Relaxed structures from a DFT study of interstitial H near the interface of amorphous Al2O3 on amorphous InGaZnO4

They can include metastable forms and reference structures, such as a clean host or a free molecule. Learned potentials proposed many of the starting structures, and made any amorphous part.

A periodic cell (Al104Ga40HIn40O316Zn40, charge -1), relaxed in HSE06:
541
Lattice="11 11 0 -11 11 0 0 0 25.6374" pbc="T T T"
O -3.427 9.463 0.209
O 7.577 9.459 0.217
O 0.268 9.904 0.209
O 0.268 20.902 0.217
Ga -2.697 3.755 0.299
Ga -2.694 14.757 0.294
In 2.579 3.956 0.474
In 2.581 14.948 0.472
O -5.304 7.186 0.635
O 5.695 7.189 0.63
Zn 6.91 11.224 0.648
Zn -4.082 11.229 0.659
Zn -7.451 11.555 0.676
Zn 3.546 11.55 0.672
In -1.594 9.079 1.034
In -1.591 20.068 1.043
O -2.032 5.328 1.086
In -0.058 6.136 1.147
In -7.428 7.511 1.064
In 3.574 7.52 1.06
O 1.386 7.708 1.104
Ga -5.319 16.306 1.062
O -2.033 16.337 1.067
Ga 5.681 16.301 1.064
O 1.385 18.705 1.112
O -5.172 14.231 1.163
O 5.828 14.217 1.164
In -0.053 17.128 1.151
O 3.829 5.4 1.271
O 3.829 16.392 1.264
O -1.914 2.681 1.597
Zn -0.005 2.882 1.609
O -7.659 9.807 1.571
O 3.333 9.806 1.572
O -7.962 13.221 1.628
O 3.051 13.217 1.633
O -1.907 13.696 1.6
Zn 0.002 13.882 1.611
O 0.384 0.95 1.712
O 0.384 11.95 1.71
Zn -9.536 9.643 1.815
Zn 1.455 9.645 1.812
O 0.91 4.478 2.173
O 0.915 15.477 2.184
O -5.2 11.302 2.309
O 5.794 11.283 2.306
O -2.203 10.577 2.448
O -1.348 7.54 2.505
O 8.806 10.553 2.472
O -1.341 18.528 2.519
Ga -5.181 13.12 2.565
Ga 5.806 13.102 2.562
O -4.631 5.552 2.848
O -4.631 16.571 2.852
Zn -2.571 16.804 2.925
Zn -2.561 5.804 2.95
O -6.727 7.689 3.065
O 4.285 7.703 3.066
Ga -0.641 11.292 3.073
Ga 10.371 11.281 3.074
Ga -8.168 13.033 3.429
Ga 2.84 13.029 3.433
Zn -2.152 2.854 3.504
O 0.404 9.729 3.477
In -6.738 9.875 3.458
In 4.261 9.882 3.455
Zn -2.133 13.866 3.512
O 0.415 20.718 3.483
O 1.059 6.73 3.687
O 1.078 17.717 3.714
O 7.172 13.029 3.792
O -3.819 13.059 3.794
Ga -0.265 7.984 3.94
O -6.409 13.678 3.86
O 4.601 13.656 3.88
Ga -0.246 18.971 3.948
Ga 1.345 4.887 3.95
Zn -6.015 15.683 3.975
Zn 5.001 15.667 3.993
Ga 1.358 15.872 3.967
In -3.637 10.917 4.11
In 7.375 10.902 4.12
O -8.113 11.349 4.095
O 2.893 11.35 4.106
O -1.692 4.533 4.266
Zn 2.871 7.131 4.266
In -4.99 7.318 4.258
In 5.998 7.332 4.29
O -4.965 9.367 4.342
O -1.709 15.567 4.254
Zn 2.895 18.11 4.301
O 1.628 3.021 4.359
O 6.019 9.388 4.393
O 1.629 14.006 4.359
O -0.886 1.451 4.462
O -0.882 12.461 4.467
O 3.201 5.196 4.552
O 3.214 16.167 4.569
O -3.109 6.887 4.966
Zn -9.381 10.177 5.035
Zn 1.599 10.196 5.03
O -3.126 17.911 5.013
O -8.009 8.838 5.132
O 2.966 8.848 5.116
O -2.255 10.087 5.458
O 8.736 10.076 5.496
Ga -5.362 13.412 5.508
Ga 5.682 13.401 5.515
O -4.855 15.204 5.528
O 6.191 15.184 5.511
Zn 0.077 3.013 5.652
O -0.404 8.129 5.727
Zn 0.135 13.965 5.683
O -0.38 19.124 5.738
O 0.838 4.947 5.864
O -4.566 11.836 5.86
O 6.537 11.863 5.924
O 0.863 15.923 5.889
In -2.766 16.013 5.949
In -2.773 4.996 5.953
O -5.964 6.826 6.091
O 5.037 6.862 6.127
In 2.748 4.071 6.368
In 2.783 15.066 6.405
In -2.389 8.25 6.548
In -1.247 11.549 6.474
In 9.755 11.562 6.461
O 4.122 13.346 6.599
O -6.939 13.353 6.56
In -2.356 19.239 6.568
Zn 0.25 6.571 6.712
O 0.804 10.747 6.721
O -10.197 10.754 6.716
Zn 0.281 17.558 6.724
In -7.065 8.335 6.936
In 3.847 8.324 6.934
O -1.339 2.623 6.981
O -1.271 13.616 7.019
Zn -8.338 11.977 7.115
Zn 2.72 11.962 7.148
O 1.421 2.58 7.171
O 1.483 13.543 7.198
O -1.64 6.308 7.328
O -6.931 10.443 7.285
O 4.126 10.424 7.308
Zn -5.355 5.478 7.433
Zn -5.383 16.412 7.383
O -1.611 17.326 7.357
O 1.733 7.714 7.59
O 1.727 18.718 7.609
O -4.085 8.826 7.661
In 6.349 10.831 7.671
In -4.695 10.868 7.654
O -3.6 4.463 7.806
O 7.051 8.833 7.816
O -3.577 15.461 7.777
Ga 0.795 9.314 7.915
Ga 0.812 20.321 7.912
O 3.96 4.527 7.99
O 4.011 15.532 8.008
O 8.427 11.432 8.129
O -2.632 11.465 8.064
In -2.93 13.57 8.497
In 8.073 13.569 8.484
Ga -6.635 13.749 8.532
O -0.882 8.994 8.608
O -4.96 12.938 8.58
O 6.076 12.893 8.645
Ga 4.416 13.745 8.561
O -0.875 20.07 8.652
In 0.249 3.039 8.835
In 0.219 13.958 8.836
Zn -2.425 5.528 9.003
O -6.802 8.372 9.025
O 4.18 8.36 9.029
Zn -2.429 16.524 9
O -7.755 12.25 9.1
Ga -7.188 10.262 9.173
Ga 3.853 10.266 9.204
O 3.307 12.209 9.153
O 5.911 6.132 9.275
O -5.054 6.233 9.304
O 1.957 9.794 9.34
O -9.066 9.804 9.361
O -0.064 1.122 9.575
O -1.569 3.774 9.611
Zn 2.277 7.598 9.563
In 6.276 8.157 9.645
O -0.191 12.038 9.585
O -1.565 14.807 9.609
Zn 2.289 18.615 9.561
In -4.606 8.292 9.666
O 5.677 10.402 9.789
O -5.446 10.509 9.778
In 9.354 10.906 9.948
O 1.7 3.898 10.012
In -1.844 10.802 9.969
O 1.68 14.87 9.979
Ga -0.946 7.916 10.184
H -3.21 9.57 10.207
Zn -9.37 11.537 10.18
Zn 1.52 11.469 10.19
O -2.659 18.058 10.226
Ga -0.999 18.906 10.151
O -2.548 6.984 10.273
Ga 4.727 5.299 10.39
O 0.554 6.901 10.368
O -6.457 14.44 10.362
O 4.549 14.47 10.363
Ga 4.748 16.339 10.371
O 0.51 17.938 10.391
Zn -4.929 12.32 10.531
O -2.979 12.563 10.549
Zn 6.128 12.249 10.555
O 8.081 12.475 10.591
O 3.252 6.439 10.774
O 3.231 17.438 10.766
Ga 2.885 13.994 11.143
Ga 2.893 3.013 11.179
O -1.243 20.38 11.31
O -0.92 9.379 11.351
In 1.255 5.347 11.599
In 1.252 16.331 11.566
In -1.815 2.832 11.702
O 2.138 12.417 11.709
In -1.818 13.827 11.684
O -8.82 12.43 11.75
O 5.897 8.502 11.95
O -7.641 9.375 11.873
O 3.379 9.363 11.887
O 5.474 5.941 12.04
O -5.539 5.951 12.044
Zn -3.409 6.27 11.965
Ga -6.773 7.539 11.993
Ga 4.238 7.529 11.998
O -5.136 8.519 11.988
Zn -3.435 17.258 11.967
O -0.065 3.729 12.173
O -0.065 14.72 12.155
O -5.76 12.249 12.259
O 5.255 12.229 12.25
O -2.874 4.496 12.408
Zn 4.99 10.341 12.423
Zn -6.005 10.356 12.379
O -2.859 15.506 12.411
O 2.877 4.263 12.499
O 2.864 15.236 12.478
O -0.844 1.157 12.842
O -0.859 12.172 12.857
Ga 0.981 1.298 13.127
Ga -1.148 8.923 13.103
Ga 0.97 12.296 13.117
Ga -1.202 19.92 13.102
O -2.689 7.783 13.189
O -2.701 18.748 13.208
Ga -8.717 9.119 13.358
Ga 2.289 9.107 13.372
Zn 4.357 15.901 13.422
O 0.548 19.264 13.437
Zn 4.366 4.916 13.451
O 3.306 7.34 13.542
O 0.588 8.246 13.508
O 3.265 18.349 13.526
O 0.643 5.576 13.687
Ga -5.06 13.046 13.718
Ga 5.94 13.045 13.71
O 0.639 16.578 13.653
Ga 6.69 8.431 13.763
Ga -4.301 8.458 13.756
O -3.213 13.193 13.841
O 7.79 13.187 13.827
Al 0.006 3.984 13.921
Al 0.007 14.983 13.901
O -9.476 10.76 13.962
O 1.542 10.764 13.954
O 5.878 14.846 14.031
O -5.117 14.853 14.036
Al -3.234 4.055 14.074
O -4.74 10.205 14.082
O 6.249 10.181 14.079
Al -3.227 15.054 14.074
O 1.034 2.633 14.361
O 1.037 13.635 14.352
O -1.491 9.92 14.591
O 9.491 9.923 14.587
Al 0.668 6.94 14.705
Al 0.67 17.954 14.652
In -1.7 12.046 14.813
In 9.304 12.052 14.81
O -1.505 14.872 14.848
O -1.514 3.857 14.85
O -3.515 5.574 15.046
O -7.899 9.221 15.129
O 3.112 9.221 15.136
O -3.514 16.57 15.053
O -5.241 7.611 15.221
O 5.762 7.603 15.228
Al -7.343 7.501 15.333
O 4.154 5.691 15.379
Al 3.669 7.5 15.351
O 5.323 12.444 15.389
O -5.675 12.451 15.4
O 4.147 16.696 15.356
O -0.791 7.207 15.636
O -0.786 18.215 15.597
Al -9.05 10.43 15.7
Al 1.952 10.432 15.695
Al -4.806 10.931 15.682
Al 6.191 10.924 15.679
Al -5.152 5.679 15.825
O 2.003 6.753 15.789
Al -5.146 16.668 15.84
O 1.988 17.756 15.761
O 3.085 3.399 15.879
O 3.085 14.403 15.871
Al -1.157 8.955 16.044
Al -1.158 19.953 16.037
Al 1.402 2.535 16.128
Al 2.506 5.047 16.149
Al -2.362 6.479 16.088
Al 1.404 13.536 16.12
Al 2.498 16.053 16.135
Al -2.341 17.471 16.069
O -3.165 11.288 16.242
O 7.832 11.288 16.234
O -8.763 12.004 16.33
O 2.242 12.005 16.326
O -0.467 1.874 16.423
O 0.713 4.265 16.399
O -2.796 8.242 16.375
O 8.212 8.229 16.379
O 0.465 9.654 16.401
O -0.461 12.877 16.423
Al -6.393 13.749 16.445
Al 4.606 13.752 16.436
O 0.716 15.265 16.398
O 0.457 20.655 16.401
Al -1.149 3.569 16.684
Al -1.141 14.573 16.679
O 5.544 9.745 16.803
O -5.464 9.753 16.803
O -5.237 15.085 16.799
O 5.759 15.093 16.785
Al -4.482 8.217 16.927
Al 6.526 8.209 16.936
O -2.075 5.119 17.213
O -2.91 13.786 17.232
O 8.08 13.782 17.232
O -2.067 16.126 17.213
O -7.024 7.671 17.299
O 3.983 7.671 17.307
O -4.328 6.389 17.357
O -4.336 17.385 17.37
Al -3.706 4.29 17.629
Al -3.697 15.292 17.633
O -8.279 10.156 17.699
O 2.728 10.159 17.702
Al -3.086 12.139 17.786
Al 7.912 12.133 17.784
O 2.605 5.218 17.912
Al -6.804 9.316 17.851
Al 4.201 9.317 17.853
O 4.304 12.917 17.944
O 2.605 16.225 17.899
O -6.704 12.915 17.951
O 1.533 2.536 18.121
Al 0.98 9.57 18.113
O 1.539 13.537 18.118
Al 0.974 20.568 18.113
Al -8.369 12.042 18.171
Al 2.636 12.045 18.166
Al 2.76 6.888 18.353
Al 2.76 17.89 18.353
O -0.713 3.477 18.534
Al 1.125 4.319 18.504
O -0.707 14.48 18.532
Al 1.13 15.321 18.497
O 1.386 7.937 18.579
O -0.801 9.076 18.596
O 1.385 18.937 18.58
O -0.801 20.074 18.602
Al -0.104 1.787 18.721
O -4.263 8.489 18.713
O 6.747 8.488 18.719
O -4.504 11.53 18.659
O 6.496 11.524 18.658
Al -0.1 12.788 18.714
O -1.661 11.801 18.765
O 9.337 11.797 18.763
O 0.097 5.744 18.854
O -10.135 11.185 18.871
O 0.867 11.186 18.869
O 0.102 16.745 18.857
Al -3.797 6.776 19.141
Al -3.792 17.773 19.147
Al -1.544 5.033 19.217
Al -1.537 16.032 19.221
O -3.544 4.725 19.334
O -2.064 6.818 19.339
Al -0.307 7.42 19.278
O -3.537 15.723 19.339
O -2.061 17.815 19.349
Al -0.305 18.419 19.284
Al -5.881 12.491 19.486
Al 5.123 12.491 19.483
O -6.444 9.345 19.634
O 4.56 9.343 19.635
Al -1.509 10.292 19.668
Al 9.491 10.291 19.672
Al -4.614 9.959 19.793
Al 6.389 9.957 19.797
O -7.655 11.861 19.904
O 3.352 11.862 19.898
O 3.474 6.759 19.968
O 3.475 17.76 19.966
O 1.838 4.267 20.311
O 1.845 15.268 20.306
O -5.043 6.382 20.351
O 5.957 6.38 20.352
O 0.44 1.891 20.501
O -3.003 10.165 20.509
O 7.999 10.167 20.514
O 0.443 12.893 20.497
O -5.017 13.792 20.459
O 5.987 13.791 20.457
Al -6.142 7.76 20.748
Al 4.859 7.758 20.749
Al 0.97 11.179 20.75
Al -10.028 11.178 20.752
Al -4.849 15.614 20.782
Al 6.152 15.615 20.782
O -1.231 4.701 20.947
O -8.941 9.738 20.858
O 2.059 9.74 20.855
O -5.421 11.341 20.89
O 5.582 11.342 20.891
Al 2.94 5.463 21.028
O 0.112 7.449 21.002
Al -7.248 10.44 20.961
Al 3.753 10.441 20.957
O -1.225 15.697 20.951
Al 2.943 16.464 21.027
O 0.114 18.448 21.007
O -0.565 10.362 21.108
O -0.564 21.362 21.111
Al 1.306 3.026 21.45
Al 1.31 14.028 21.445
O -4.79 8.777 21.456
O 6.212 8.775 21.459
O 4.366 4.561 21.618
O 4.369 15.561 21.618
Al 0.07 5.763 21.808
Al 1.664 8.154 21.769
Al -4.403 12.657 21.816
Al 6.601 12.656 21.814
Al 0.075 16.761 21.811
Al 1.665 19.153 21.773
O -7.371 8.274 22.007
O 3.628 8.274 22.005
Al -3.406 9.618 22.135
Al 7.596 9.615 22.138
O 1.844 6.279 22.151
O -2.743 13.341 22.246
O 8.261 13.341 22.247
O 1.849 17.279 22.152
O -3.818 4.848 22.301
O -3.817 15.849 22.3
Al -2.133 4.197 22.388
Al -2.135 15.194 22.387
O 2.686 13.449 22.48
O -8.317 13.452 22.486
O 0.455 3.987 22.632
O -9.995 11.427 22.563
O 1.003 11.427 22.561
O 0.468 14.99 22.632
O -7.133 10.939 22.76
O 3.866 10.937 22.757
Al -0.396 10.222 22.887
Al -6.862 14.36 22.899
Al 4.141 14.356 22.896
Al -0.395 21.221 22.889
O -1.948 9.067 22.995
O 9.055 9.066 22.998
O -4.004 11.104 23.01
O 6.999 11.103 23.011
O -1.208 5.929 23.086
O -5.395 13.391 23.121
O 5.606 13.387 23.12
O -1.203 16.928 23.09
O 0.753 8.824 23.269
Al -8.531 11.857 23.309
Al 2.468 11.856 23.305
O 0.754 19.824 23.274
O -5.965 6.453 23.586
O 5.037 6.456 23.582
Al -6.85 7.918 23.63
Al 4.152 7.921 23.627
Al -4.424 5.754 23.705
Al -5.648 10.838 23.728
Al 5.352 10.839 23.722
Al -4.423 16.757 23.702
Al -1.717 7.451 23.754
Al -1.713 18.45 23.757
Al -2.306 12.719 23.862
Al 8.695 12.718 23.863
O -1.69 3.541 24.192
O -3.416 7.153 24.185
O -5.633 9.131 24.239
O 5.371 9.133 24.237
O -1.017 11.526 24.179
O 9.984 11.524 24.181
O -1.685 14.539 24.186
O -3.414 18.155 24.183
Al 0.096 3.929 24.317
Al 0.1 14.93 24.315
O -6.944 14.477 24.665
O 4.056 14.47 24.662
O 2.835 8.05 24.756
O 2.833 19.045 24.76
Al 1.043 8.382 25.002
O -8.853 11.541 24.968
O 2.147 11.543 24.965
Al -5.288 13.649 25.012
Al 5.712 13.644 25.012
Al 1.043 19.38 25.007
O -4.312 4.606 25.096
O -4.311 15.61 25.092
O 0.991 5.128 25.215
O -0.738 7.655 25.223
Al -4.443 8.212 25.182
Al 6.561 8.214 25.18
O -5.805 11.816 25.214
O 5.192 11.811 25.211
O -3.499 12.964 25.173
O 7.499 12.957 25.172
O 0.994 16.126 25.218
O -0.737 18.653 25.227
O 0.567 2.565 25.319
O 0.573 13.567 25.318
Al 0.434 0.737 25.484
Al 0.434 11.739 25.481
